Relaxed surfaces of TaMoO5 (C2/c)

Miller indices refer to the conventional cell with roughly a = 8.5 Å, b = 6.3 Å, c = 7.3 Å, beta = 115.3°. A slab's termination, or an adsorbate's site, needn't be the most stable one. Unless it was free, the lattice is the bulk crystal's, which may come from another functional.

A (010) slab with OH added as an adsorbate (1 H, 6 Mo, 31 O and 6 Ta atoms, net moment 5 μB), relaxed in r2SCAN+U with the first 14 atoms held:
44
Lattice="7.1491 0 0 3.5642 7.6235 0 0 0 23.4103" pbc="T T F"
O 3.677 0.191 6.137
O 0.232 0.054 6.738
O 3.68 4.191 6.733
O 8.794 5.704 6.814
O 5.546 2.129 6.926
O 1.897 2.16 7.036
O 5.73 5.731 7.093
Ta 8.987 7.553 7.134
Ta 5.715 7.589 7.316
Mo 5.371 3.822 7.425
Mo 1.953 3.868 7.438
O 7.233 3.948 8.193
O 3.933 0.201 8.463
O 9.773 7.293 8.932
O 5.307 7.513 9.216
O 2.208 3.797 9.317
O 5.176 3.773 9.31
Ta 7.209 3.693 10.127
O 7.323 1.885 10.16
O 7.558 5.784 10.166
Mo 7.938 7.531 10.347
O 3.945 1.786 10.468
Mo 4.028 7.524 10.559
Ta 3.641 3.721 10.712
O 3.845 5.572 10.686
O 9.427 7.609 11.536
O 8.664 3.69 11.558
O 5.821 3.846 11.611
O 7.194 7.45 12.038
O 1.204 0.106 12.137
O 3.58 3.636 12.659
Mo 8.849 3.744 13.438
Ta 5.029 0.069 13.511
Mo 5.413 3.841 13.462
O 5.039 1.91 13.774
O 8.918 5.463 13.769
O 5.155 5.503 14.005
O 1.987 1.919 14.088
O 7.108 3.468 14.15
O 10.382 7.601 14.223
Ta 1.608 0.071 14.283
O 7.113 7.348 14.597
O 1.394 0 16.164
H 4.071 7.619 16.534

A (010) slab with OH added as an adsorbate (1 H, 6 Mo, 31 O and 6 Ta atoms, net moment 5 μB), relaxed in r2SCAN+U with the first 14 atoms held:
44
Lattice="7.1491 0 0 3.5642 7.6235 0 0 0 23.4103" pbc="T T F"
O 3.677 0.191 6.137
O 0.232 0.054 6.738
O 3.68 4.191 6.733
O 8.794 5.704 6.814
O 5.546 2.129 6.926
O 1.897 2.16 7.036
O 5.73 5.731 7.093
Ta 8.987 7.553 7.134
Ta 5.715 7.589 7.316
Mo 5.371 3.822 7.425
Mo 1.953 3.868 7.438
O 7.233 3.948 8.193
O 3.933 0.201 8.463
O 9.773 7.293 8.932
O 5.072 3.775 9.295
O 2.172 3.908 9.32
O 5.289 7.579 9.369
O 7.103 1.86 10.081
Ta 7.139 3.654 10.127
O 7.165 5.755 10.298
Mo 3.666 7.457 10.473
Mo 7.235 7.507 10.514
O 3.51 1.84 10.57
Ta 3.583 3.678 10.748
O 3.729 5.681 10.708
O 5.453 0.014 11.448
O 8.553 3.698 11.548
O 5.666 3.762 11.549
O 0.913 0.272 11.993
O 6.839 7.503 12.441
O 3.51 3.813 12.658
Mo 5.4 3.85 13.447
Mo 8.785 3.8 13.442
Ta 5.028 0.097 13.575
O 5.003 1.998 13.719
O 8.84 5.541 13.735
O 5.231 5.586 13.811
Ta 1.732 0.094 14.028
O 1.986 2.01 13.98
O 6.866 0.04 14.129
O 7.064 3.548 14.212
O 7.233 7.492 14.802
O 5.037 7.575 15.915
H 4.109 7.593 16.172

A (010) slab (6 Mo, 30 O and 6 Ta atoms, net moment 6 μB), relaxed in r2SCAN+U with the first 14 atoms held:
42
Lattice="7.1491 0 0 3.5642 7.6235 0 0 0 23.4103" pbc="T T F"
O 3.677 0.191 6.137
O 0.232 0.054 6.738
O 3.68 4.191 6.733
O 8.794 5.704 6.814
O 5.546 2.129 6.926
O 1.897 2.16 7.036
O 5.73 5.731 7.093
Ta 8.987 7.553 7.134
Ta 5.715 7.589 7.316
Mo 5.371 3.822 7.425
Mo 1.953 3.868 7.438
O 7.233 3.948 8.193
O 3.933 0.201 8.463
O 9.773 7.293 8.932
O 5.082 3.817 9.301
O 2.19 3.93 9.32
O 5.289 7.596 9.328
O 7.087 1.878 10.129
Ta 7.156 3.778 10.139
O 7.193 5.675 10.334
Mo 7.182 7.572 10.443
Mo 3.593 7.563 10.462
O 3.585 1.926 10.629
O 3.751 5.766 10.745
Ta 3.601 3.741 10.763
O 5.531 0.029 11.558
O 8.595 3.693 11.587
O 5.671 3.792 11.598
O 1.028 0.355 11.962
O 6.889 7.499 12.439
O 3.53 3.82 12.716
Mo 8.808 3.817 13.464
Mo 5.402 3.871 13.472
Ta 5.048 0.096 13.609
Ta 1.775 0.136 13.749
O 5.036 1.96 13.791
O 8.85 5.54 13.844
O 5.264 5.584 13.938
O 1.99 1.992 14.077
O 6.993 0.022 14.175
O 7.082 3.5 14.185
O 7.108 7.512 14.777

A (010) slab with O added as an adsorbate (6 Mo, 31 O and 6 Ta atoms, net moment 6 μB), relaxed in r2SCAN+U with the first 14 atoms held:
43
Lattice="7.1491 0 0 3.5642 7.6235 0 0 0 23.4103" pbc="T T F"
O 3.677 0.191 6.137
O 0.232 0.054 6.738
O 3.68 4.191 6.733
O 8.794 5.704 6.814
O 5.546 2.129 6.926
O 1.897 2.16 7.036
O 5.73 5.731 7.093
Ta 8.987 7.553 7.134
Ta 5.715 7.589 7.316
Mo 5.371 3.822 7.425
Mo 1.953 3.868 7.438
O 7.233 3.948 8.193
O 3.933 0.201 8.463
O 9.773 7.293 8.932
O 1.726 0.015 9.337
O 5.026 3.816 9.283
O 2.151 3.932 9.326
O 7.117 1.995 10.141
Ta 7.243 3.845 10.169
O 7.154 5.799 10.251
Mo 3.522 0.039 10.447
Mo 7.137 0.074 10.468
O 3.46 1.848 10.57
Ta 3.585 3.903 10.71
O 3.657 5.703 10.841
O 5.325 0.09 11.517
O 5.69 3.811 11.569
O 8.635 3.864 11.624
O 0.843 0.301 12.065
O 6.725 7.307 12.412
O 3.56 3.501 12.635
Mo 5.363 3.673 13.405
Ta 4.899 0.074 13.525
Mo 1.814 3.351 13.557
O 7.172 3.403 13.821
Ta 5.188 7.329 13.871
O 2.111 1.679 14.047
O 5.014 1.884 13.994
O 5.118 5.299 14.026
O 10.22 7.164 13.968
O 2.317 4.419 14.749
O 7.109 7.115 14.7
O 4.708 7.545 15.696

A (010) slab with O added as an adsorbate (6 Mo, 31 O and 6 Ta atoms, net moment 6 μB), relaxed in r2SCAN+U with the first 14 atoms held:
43
Lattice="7.1491 0 0 3.5642 7.6235 0 0 0 23.4103" pbc="T T F"
O 3.677 0.191 6.137
O 0.232 0.054 6.738
O 3.68 4.191 6.733
O 8.794 5.704 6.814
O 5.546 2.129 6.926
O 1.897 2.16 7.036
O 5.73 5.731 7.093
Ta 8.987 7.553 7.134
Ta 5.715 7.589 7.316
Mo 5.371 3.822 7.425
Mo 1.953 3.868 7.438
O 7.233 3.948 8.193
O 3.933 0.201 8.463
O 9.773 7.293 8.932
O 5.069 3.77 9.294
O 2.174 3.911 9.322
O 5.281 7.573 9.351
O 7.106 1.862 10.068
Ta 7.142 3.653 10.129
O 7.148 5.764 10.309
Mo 3.683 7.451 10.457
Mo 7.275 7.512 10.528
O 3.491 1.832 10.575
O 3.739 5.678 10.714
Ta 3.585 3.674 10.752
O 5.47 0.009 11.458
O 5.664 3.736 11.543
O 8.552 3.707 11.555
O 0.932 0.301 11.962
O 6.876 7.504 12.466
O 3.519 3.81 12.66
Mo 5.416 3.846 13.444
Mo 8.797 3.802 13.452
Ta 5.032 0.08 13.624
O 5.03 1.977 13.711
O 5.263 5.592 13.734
O 8.858 5.552 13.754
Ta 1.74 0.097 13.979
O 2.004 2.031 13.978
O 6.914 0.047 14.156
O 7.071 3.56 14.217
O 7.225 7.514 14.848
O 4.994 7.493 15.828

A (010) slab with O2H added as an adsorbate (1 H, 6 Mo, 32 O and 6 Ta atoms, net moment 5 μB), relaxed in r2SCAN+U with the first 14 atoms held:
45
Lattice="7.1491 0 0 3.5642 7.6235 0 0 0 23.4103" pbc="T T F"
O 3.677 0.191 6.137
O 0.232 0.054 6.738
O 3.68 4.191 6.733
O 8.794 5.704 6.814
O 5.546 2.129 6.926
O 1.897 2.16 7.036
O 5.73 5.731 7.093
Ta 8.987 7.553 7.134
Ta 5.715 7.589 7.316
Mo 5.371 3.822 7.425
Mo 1.953 3.868 7.438
O 7.233 3.948 8.193
O 3.933 0.201 8.463
O 9.773 7.293 8.932
O 5.085 3.805 9.301
O 2.165 3.9 9.32
O 5.289 7.619 9.371
O 7.084 1.913 10.122
Ta 7.156 3.799 10.142
O 7.181 5.79 10.296
Mo 0.071 0.014 10.458
Mo 3.648 0.01 10.521
O 3.555 1.862 10.583
O 3.698 5.722 10.698
Ta 3.6 3.847 10.757
O 5.453 0.037 11.467
O 8.58 3.727 11.547
O 5.689 3.811 11.569
O 0.936 0.257 11.979
O 6.836 7.472 12.459
O 3.533 3.809 12.669
Mo 5.409 3.819 13.469
Mo 8.794 3.763 13.452
Ta 5.028 0.05 13.599
O 5.021 1.956 13.74
O 8.842 5.508 13.775
O 2.037 1.983 13.941
O 5.251 5.549 13.885
Ta 1.749 0.052 14.016
O 10.464 7.606 14.074
O 7.081 3.493 14.215
O 7.209 7.449 14.815
O 1.304 0.102 15.916
O 2.277 0.254 16.947
H 1.673 0.296 17.702

A (010) slab with O2H added as an adsorbate (1 H, 6 Mo, 32 O and 6 Ta atoms, net moment 5 μB), relaxed in r2SCAN+U with the first 14 atoms held:
45
Lattice="7.1491 0 0 3.5642 7.6235 0 0 0 23.4103" pbc="T T F"
O 3.677 0.191 6.137
O 0.232 0.054 6.738
O 3.68 4.191 6.733
O 8.794 5.704 6.814
O 5.546 2.129 6.926
O 1.897 2.16 7.036
O 5.73 5.731 7.093
Ta 8.987 7.553 7.134
Ta 5.715 7.589 7.316
Mo 5.371 3.822 7.425
Mo 1.953 3.868 7.438
O 7.233 3.948 8.193
O 3.933 0.201 8.463
O 9.773 7.293 8.932
O 5.3 7.522 9.214
O 2.214 3.805 9.313
O 5.17 3.76 9.309
Ta 7.21 3.697 10.127
O 7.324 1.889 10.158
O 7.529 5.799 10.174
Mo 7.937 7.541 10.353
O 3.926 1.769 10.484
Mo 4.022 7.532 10.559
Ta 3.644 3.734 10.719
O 3.857 5.577 10.682
O 8.669 3.714 11.543
O 9.421 7.6 11.524
O 5.82 3.819 11.606
O 1.192 0.119 12.144
O 7.191 7.435 12.076
O 3.58 3.66 12.658
Mo 8.845 3.741 13.427
Ta 4.965 0.024 13.536
Mo 5.427 3.815 13.463
O 8.885 5.489 13.734
O 5.055 1.891 13.751
O 1.968 1.919 13.931
O 5.17 5.509 13.929
O 7.113 3.502 14.197
O 10.364 7.563 14.234
Ta 1.526 0.06 14.261
O 7.09 7.35 14.663
O 1.437 0.721 16.122
O 4.983 6.899 16.31
H 5.917 6.715 16.527

A (010) slab with O2H added as an adsorbate (1 H, 6 Mo, 32 O and 6 Ta atoms, net moment 5 μB), relaxed in r2SCAN+U with the first 14 atoms held:
45
Lattice="7.1491 0 0 3.5642 7.6235 0 0 0 23.4103" pbc="T T F"
O 3.677 0.191 6.137
O 0.232 0.054 6.738
O 3.68 4.191 6.733
O 8.794 5.704 6.814
O 5.546 2.129 6.926
O 1.897 2.16 7.036
O 5.73 5.731 7.093
Ta 8.987 7.553 7.134
Ta 5.715 7.589 7.316
Mo 5.371 3.822 7.425
Mo 1.953 3.868 7.438
O 7.233 3.948 8.193
O 3.933 0.201 8.463
O 9.773 7.293 8.932
O 1.692 0.033 9.319
O 4.963 3.76 9.269
O 2.171 3.934 9.31
O 7.145 1.984 10.209
Ta 7.346 3.852 10.207
O 7.101 5.808 10.257
Mo 3.494 0.057 10.358
Mo 7.114 0.069 10.461
O 3.387 1.851 10.635
Ta 3.581 3.906 10.78
O 3.679 5.705 10.751
O 5.272 0.125 11.369
O 5.748 3.827 11.605
O 8.717 3.884 11.575
O 0.623 0.119 12.227
O 6.698 7.346 12.357
O 3.638 3.72 12.777
Ta 8.402 7.566 13.335
Mo 5.539 3.684 13.448
O 9.144 5.959 13.595
O 1.859 1.911 13.749
O 5.448 1.879 13.761
Mo 1.964 3.679 13.825
Ta 5.307 7.397 13.83
O 5.148 5.5 13.983
O 7.305 3.994 14.067
O 7.045 7.56 14.703
O 0.473 0.142 15.249
O 2.705 3.94 15.311
O 7.487 1.353 15.985
H 6.936 1.043 16.718

A (010) slab with O2H added as an adsorbate (1 H, 6 Mo, 32 O and 6 Ta atoms, net moment 5 μB), relaxed in r2SCAN+U with the first 14 atoms held:
45
Lattice="7.1491 0 0 3.5642 7.6235 0 0 0 23.4103" pbc="T T F"
O 3.677 0.191 6.137
O 0.232 0.054 6.738
O 3.68 4.191 6.733
O 8.794 5.704 6.814
O 5.546 2.129 6.926
O 1.897 2.16 7.036
O 5.73 5.731 7.093
Ta 8.987 7.553 7.134
Ta 5.715 7.589 7.316
Mo 5.371 3.822 7.425
Mo 1.953 3.868 7.438
O 7.233 3.948 8.193
O 3.933 0.201 8.463
O 9.773 7.293 8.932
O 5.077 3.769 9.295
O 2.179 3.911 9.313
O 5.282 7.586 9.36
O 7.116 1.863 10.085
Ta 7.153 3.659 10.127
O 7.136 5.767 10.311
Mo 3.67 7.46 10.464
Mo 7.243 7.519 10.527
O 3.498 1.839 10.577
Ta 3.594 3.685 10.75
O 3.741 5.681 10.688
O 5.451 0.007 11.447
O 8.583 3.727 11.523
O 5.685 3.735 11.552
O 0.918 0.252 11.993
O 6.843 7.51 12.479
O 3.538 3.835 12.654
Mo 8.798 3.781 13.424
Mo 5.422 3.803 13.452
Ta 5.004 0.027 13.604
O 5.039 1.965 13.743
O 8.834 5.56 13.678
O 1.995 2.001 13.778
O 5.27 5.56 13.792
Ta 1.668 0.053 14.018
O 10.452 7.587 14.135
O 7.094 3.569 14.237
O 7.253 7.42 14.863
O 1.537 0.797 15.854
O 5.081 6.994 16.104
H 6.033 6.836 16.284

A (010) slab with OH added as an adsorbate (1 H, 6 Mo, 31 O and 6 Ta atoms, net moment 5 μB), relaxed in r2SCAN+U with the first 14 atoms held:
44
Lattice="7.1491 0 0 3.5642 7.6235 0 0 0 23.4103" pbc="T T F"
O 3.677 0.191 6.137
O 0.232 0.054 6.738
O 3.68 4.191 6.733
O 8.794 5.704 6.814
O 5.546 2.129 6.926
O 1.897 2.16 7.036
O 5.73 5.731 7.093
Ta 8.987 7.553 7.134
Ta 5.715 7.589 7.316
Mo 5.371 3.822 7.425
Mo 1.953 3.868 7.438
O 7.233 3.948 8.193
O 3.933 0.201 8.463
O 9.773 7.293 8.932
O 5.054 3.817 9.299
O 2.154 3.901 9.327
O 5.322 7.617 9.337
O 7.093 1.967 10.112
Ta 7.226 3.801 10.184
O 7.228 5.808 10.317
Mo 3.561 0.026 10.433
Mo 7.145 0.039 10.443
O 3.533 1.851 10.594
Ta 3.578 3.875 10.744
O 3.631 5.691 10.778
O 5.415 0.117 11.558
O 8.619 3.718 11.619
O 5.705 3.851 11.615
O 0.952 0.257 11.975
O 6.805 7.443 12.43
O 3.532 3.726 12.704
Mo 5.343 3.814 13.473
O 8.802 5.63 13.534
Ta 5.04 0.066 13.55
Mo 8.914 3.851 13.633
Ta 1.762 0.053 13.752
O 1.899 1.902 13.942
O 5.096 1.993 13.861
O 7.188 3.637 14.033
O 5.192 5.502 14.052
O 10.485 7.574 14.19
O 7.098 7.493 14.749
O 2.806 4.018 15.225
H 3.054 4.932 15.422

A (010) slab with O added as an adsorbate (6 Mo, 31 O and 6 Ta atoms, net moment 4 μB), relaxed in r2SCAN+U with the first 14 atoms held:
43
Lattice="7.1491 0 0 3.5642 7.6235 0 0 0 23.4103" pbc="T T F"
O 3.677 0.191 6.137
O 0.232 0.054 6.738
O 3.68 4.191 6.733
O 8.794 5.704 6.814
O 5.546 2.129 6.926
O 1.897 2.16 7.036
O 5.73 5.731 7.093
Ta 8.987 7.553 7.134
Ta 5.715 7.589 7.316
Mo 5.371 3.822 7.425
Mo 1.953 3.868 7.438
O 7.233 3.948 8.193
O 3.933 0.201 8.463
O 9.773 7.293 8.932
O 4.987 3.845 9.275
O 2.184 3.968 9.297
O 1.741 0.038 9.36
O 7.075 1.958 10.083
Ta 7.298 3.982 10.215
O 7.248 5.851 10.279
Mo 3.517 0.153 10.417
Mo 7.072 0.205 10.44
O 3.543 1.912 10.589
O 3.663 5.8 10.75
Ta 3.565 4.003 10.789
O 5.456 0.171 11.451
O 8.673 3.768 11.512
O 5.741 3.87 11.574
O 0.948 0.265 11.927
O 6.845 7.48 12.388
O 3.566 3.82 12.755
Mo 5.483 3.819 13.464
O 8.873 5.713 13.46
Ta 8.576 7.591 13.575
Ta 1.733 0.049 13.729
O 5.22 2.021 13.748
O 1.954 1.921 13.842
Mo 1.92 3.86 13.897
O 5.288 5.582 13.908
O 6.994 0.033 14.149
O 7.272 3.743 14.189
O 7.139 7.543 14.759
O 2.668 4.042 15.384

A (010) slab with O added as an adsorbate (6 Mo, 31 O and 6 Ta atoms, net moment 4 μB), relaxed in r2SCAN+U with the first 14 atoms held:
43
Lattice="7.1491 0 0 3.5642 7.6235 0 0 0 23.4103" pbc="T T F"
O 3.677 0.191 6.137
O 0.232 0.054 6.738
O 3.68 4.191 6.733
O 8.794 5.704 6.814
O 5.546 2.129 6.926
O 1.897 2.16 7.036
O 5.73 5.731 7.093
Ta 8.987 7.553 7.134
Ta 5.715 7.589 7.316
Mo 5.371 3.822 7.425
Mo 1.953 3.868 7.438
O 7.233 3.948 8.193
O 3.933 0.201 8.463
O 9.773 7.293 8.932
O 4.985 3.844 9.273
O 2.183 3.972 9.299
O 1.737 0.044 9.358
O 7.069 1.959 10.075
Ta 7.304 3.985 10.213
O 7.226 5.849 10.278
Mo 3.529 0.158 10.421
Mo 7.086 0.212 10.432
O 3.531 1.915 10.588
O 3.665 5.805 10.736
Ta 3.568 4.011 10.791
O 5.457 0.179 11.458
O 8.675 3.765 11.516
O 5.74 3.848 11.57
O 0.944 0.255 11.931
O 6.837 7.467 12.378
O 3.571 3.851 12.758
Mo 5.483 3.782 13.463
O 8.873 5.712 13.462
Ta 8.59 7.519 13.559
Ta 5.299 7.572 13.726
O 5.199 2.054 13.819
O 1.962 1.902 13.853
Mo 1.927 3.755 13.897
O 5.269 5.585 13.942
O 6.999 0.048 14.166
O 7.277 3.784 14.176
O 7.117 7.53 14.74
O 2.66 4.028 15.378

A (010) slab (6 Mo, 30 O and 6 Ta atoms, net moment 6 μB), relaxed in r2SCAN+U with the first 14 atoms held:
42
Lattice="7.1491 0 0 3.5642 7.6235 0 0 0 23.4103" pbc="T T F"
O 3.677 0.191 6.137
O 0.232 0.054 6.738
O 3.68 4.191 6.733
O 8.794 5.704 6.814
O 5.546 2.129 6.926
O 1.897 2.16 7.036
O 5.73 5.731 7.093
Ta 8.987 7.553 7.134
Ta 5.715 7.589 7.316
Mo 5.371 3.822 7.425
Mo 1.953 3.868 7.438
O 7.233 3.948 8.193
O 3.933 0.201 8.463
O 9.773 7.293 8.932
O 5.077 3.856 9.303
O 2.189 3.957 9.306
O 1.739 0.035 9.363
O 7.079 1.954 10.071
Ta 7.23 3.983 10.179
O 7.244 5.842 10.274
Mo 3.502 0.156 10.43
Mo 7.056 0.205 10.454
O 3.543 1.919 10.556
O 3.672 5.801 10.724
Ta 3.61 4.004 10.789
O 5.439 0.178 11.462
O 8.641 3.744 11.524
O 5.749 3.855 11.591
O 0.905 0.264 11.951
O 6.802 7.481 12.386
O 3.56 3.82 12.708
Mo 5.434 3.79 13.503
Mo 8.823 3.761 13.535
O 8.805 5.724 13.458
Ta 8.547 7.554 13.596
Ta 1.693 0.001 13.758
O 5.108 2.037 13.844
O 1.903 1.855 13.912
O 5.185 5.54 14.002
O 6.938 0.027 14.195
O 7.159 3.737 14.341
O 7.077 7.492 14.77

A (010) slab with O2H added as an adsorbate (1 H, 6 Mo, 32 O and 6 Ta atoms, net moment 5 μB), relaxed in r2SCAN+U with the first 14 atoms held:
45
Lattice="7.1491 0 0 3.5642 7.6235 0 0 0 23.4103" pbc="T T F"
O 3.677 0.191 6.137
O 0.232 0.054 6.738
O 3.68 4.191 6.733
O 8.794 5.704 6.814
O 5.546 2.129 6.926
O 1.897 2.16 7.036
O 5.73 5.731 7.093
Ta 8.987 7.553 7.134
Ta 5.715 7.589 7.316
Mo 5.371 3.822 7.425
Mo 1.953 3.868 7.438
O 7.233 3.948 8.193
O 3.933 0.201 8.463
O 9.773 7.293 8.932
O 5.08 3.814 9.31
O 2.16 3.893 9.343
O 5.324 7.608 9.325
O 7.088 1.957 10.096
Ta 7.171 3.777 10.18
O 7.222 5.798 10.311
Mo 0.01 0.008 10.435
Mo 3.592 0.006 10.437
O 3.532 1.855 10.591
Ta 3.607 3.849 10.745
O 3.64 5.675 10.776
O 5.395 0.059 11.504
O 5.699 3.856 11.628
O 8.549 3.661 11.674
O 0.944 0.301 11.961
O 6.793 7.455 12.415
O 3.505 3.754 12.716
Ta 5.019 0.037 13.534
Mo 5.262 3.829 13.509
O 8.717 5.631 13.476
Mo 8.804 3.85 13.581
Ta 1.741 0.077 13.737
O 5.188 1.955 13.655
O 1.91 1.928 13.94
O 5.235 5.58 13.942
O 7.138 3.649 14.147
O 10.498 7.566 14.149
O 7.118 7.545 14.748
O 2.714 4.168 15.226
O 4.004 3.557 15.432
H 4.339 4.154 16.119

A (010) slab with O2H added as an adsorbate (1 H, 6 Mo, 32 O and 6 Ta atoms, net moment 5 μB), relaxed in r2SCAN+U with the first 14 atoms held:
45
Lattice="7.1491 0 0 3.5642 7.6235 0 0 0 23.4103" pbc="T T F"
O 3.677 0.191 6.137
O 0.232 0.054 6.738
O 3.68 4.191 6.733
O 8.794 5.704 6.814
O 5.546 2.129 6.926
O 1.897 2.16 7.036
O 5.73 5.731 7.093
Ta 8.987 7.553 7.134
Ta 5.715 7.589 7.316
Mo 5.371 3.822 7.425
Mo 1.953 3.868 7.438
O 7.233 3.948 8.193
O 3.933 0.201 8.463
O 9.773 7.293 8.932
O 5.058 3.825 9.294
O 2.148 3.907 9.333
O 5.319 7.615 9.337
O 7.092 1.969 10.11
Ta 7.204 3.796 10.169
O 7.212 5.797 10.324
Mo 3.574 0.021 10.448
Mo 7.144 0.026 10.451
O 3.537 1.851 10.568
Ta 3.579 3.863 10.74
O 3.63 5.682 10.813
O 5.39 0.081 11.547
O 8.63 3.703 11.632
O 5.674 3.838 11.585
O 0.934 0.316 11.978
O 6.781 7.461 12.431
O 3.526 3.646 12.702
Mo 5.362 3.801 13.45
Ta 4.991 0.081 13.577
Mo 8.91 3.849 13.586
O 8.723 5.577 13.589
Ta 1.718 0.041 13.762
O 5.048 1.951 13.887
O 7.169 3.424 13.86
O 5.232 5.458 14.038
O 1.921 1.824 14.107
O 10.465 7.516 14.142
O 7.096 7.421 14.765
O 3.066 3.981 15.062
O 1.893 3.809 15.862
H 1.876 2.833 15.958

A (010) slab with O2H added as an adsorbate (1 H, 6 Mo, 32 O and 6 Ta atoms, net moment 5 μB), relaxed in r2SCAN+U with the first 14 atoms held:
45
Lattice="7.1491 0 0 3.5642 7.6235 0 0 0 23.4103" pbc="T T F"
O 3.677 0.191 6.137
O 0.232 0.054 6.738
O 3.68 4.191 6.733
O 8.794 5.704 6.814
O 5.546 2.129 6.926
O 1.897 2.16 7.036
O 5.73 5.731 7.093
Ta 8.987 7.553 7.134
Ta 5.715 7.589 7.316
Mo 5.371 3.822 7.425
Mo 1.953 3.868 7.438
O 7.233 3.948 8.193
O 3.933 0.201 8.463
O 9.773 7.293 8.932
O 5.081 3.816 9.311
O 2.171 3.899 9.338
O 5.32 7.606 9.326
O 7.072 1.953 10.087
Ta 7.153 3.778 10.183
O 7.217 5.797 10.309
Mo 0.009 0.011 10.435
Mo 3.584 0.007 10.436
O 3.531 1.854 10.6
Ta 3.608 3.854 10.746
O 3.647 5.686 10.781
O 5.401 0.049 11.506
O 5.674 3.856 11.628
O 8.518 3.663 11.67
O 0.949 0.346 11.962
O 6.79 7.448 12.418
O 3.477 3.768 12.706
Ta 5.033 0.043 13.522
Mo 5.23 3.847 13.52
O 8.686 5.622 13.537
O 5.15 1.942 13.628
Mo 8.764 3.846 13.579
Ta 1.737 0.08 13.732
O 1.926 1.94 14.018
O 5.243 5.583 13.961
O 7.1 3.615 14.134
O 10.502 7.574 14.151
O 7.118 7.592 14.748
H 3.589 2.447 15.18
O 2.75 4.166 15.175
O 3.914 3.364 15.337

A (010) slab (6 Mo, 30 O and 6 Ta atoms, net moment 6 μB), relaxed in r2SCAN+U with the first 14 atoms held:
42
Lattice="7.1491 0 0 3.5642 7.6235 0 0 0 23.4103" pbc="T T F"
O 3.677 0.191 6.137
O 0.232 0.054 6.738
O 3.68 4.191 6.733
O 8.794 5.704 6.814
O 5.546 2.129 6.926
O 1.897 2.16 7.036
O 5.73 5.731 7.093
Ta 8.987 7.553 7.134
Ta 5.715 7.589 7.316
Mo 5.371 3.822 7.425
Mo 1.953 3.868 7.438
O 7.233 3.948 8.193
O 3.933 0.201 8.463
O 9.773 7.293 8.932
O 5.073 3.815 9.306
O 2.17 3.895 9.324
O 5.319 7.608 9.336
O 7.075 1.952 10.11
Ta 7.141 3.778 10.139
O 7.189 5.792 10.314
Mo 0.006 0.001 10.455
Mo 3.583 0.002 10.457
O 3.536 1.839 10.595
Ta 3.585 3.849 10.771
O 3.652 5.677 10.8
O 5.407 0.021 11.574
O 8.555 3.737 11.585
O 5.653 3.814 11.603
O 0.954 0.337 11.978
O 6.796 7.431 12.449
O 3.493 3.681 12.716
Mo 5.355 3.809 13.484
Mo 8.772 3.764 13.472
Ta 5.008 0.042 13.597
Ta 1.734 0.08 13.775
O 4.996 1.9 13.817
O 8.83 5.47 13.877
O 5.181 5.502 13.981
O 1.932 1.927 14.097
O 7.046 3.438 14.175
O 10.494 7.578 14.175
O 7.05 7.439 14.774
